Relaxed surfaces of Fe2MgO4 (P4122)

Miller indices refer to the conventional cell with roughly a = 5.9 Å, c = 8.4 Å. A slab's termination, or an adsorbate's site, needn't be the most stable one. Unless it was free, the lattice is the bulk crystal's, which may come from another functional.

A (001) slab with H added as an adsorbate (Fe16HMg8O32, net moment 1 μB), relaxed in r2SCAN with the first 15 atoms held:
57
Lattice="8.3492 0 0 0 8.3492 0 0 0 22.6641" pbc="T T F"
O 4.982 0.993 6.844
Fe 4.773 6.848 6.805
O 5.388 5.119 6.905
O 0.933 5.265 6.898
O 7.28 7.166 6.885
O 3.043 7.533 6.856
O 1.336 0.946 7.007
Fe 3.079 1.084 7.048
O 3.17 2.922 6.959
Mg 5.18 3.06 6.973
O 7.176 3.262 7.044
Mg 0.988 7.288 6.967
Fe 7.398 5.179 7.069
Fe 6.318 0.079 7.898
Fe 2.061 4.158 7.876
Fe 7.298 3.059 8.924
O 5.094 7.231 8.901
O 3.112 0.943 9.042
Mg 1.05 1.044 9.033
O 5.308 3.118 9.049
O 7.284 5.117 9.029
O 3.143 5.302 8.979
O 1.116 7.332 9.02
O 7.372 1.129 9.073
O 0.989 3.126 9.104
Mg 5.214 5.143 9.058
Fe 3.058 7.271 9.135
Fe 4.173 2.078 10.093
Fe 8.334 6.265 10.069
O 5.219 0.924 11.134
Mg 7.288 0.975 11.1
Fe 1.09 3.086 11.071
O 3.044 3.155 11.141
O 1.059 5.149 11.148
Mg 3.116 5.183 11.089
O 5.14 5.29 11.084
O 3.16 7.267 11.079
O 7.192 7.296 11.118
O 1.007 1.127 11.158
Fe 5.213 7.222 11.226
O 7.411 3.059 11.26
Fe 2.071 0.005 12.28
Fe 6.184 4.213 12.255
Fe 5.092 0.992 13.095
Fe 0.956 5.316 13.079
O 5.266 7.395 13.124
Mg 3.19 3.082 13.19
O 1.164 3.336 13.236
O 3.015 5.112 13.209
O 0.973 7.184 13.229
Mg 7.279 7.245 13.2
O 7.091 0.917 13.271
O 3.214 1.075 13.279
O 5.226 2.963 13.271
O 7.41 5.184 13.327
Fe 7.823 2.591 13.398
H 3.592 5.822 13.526
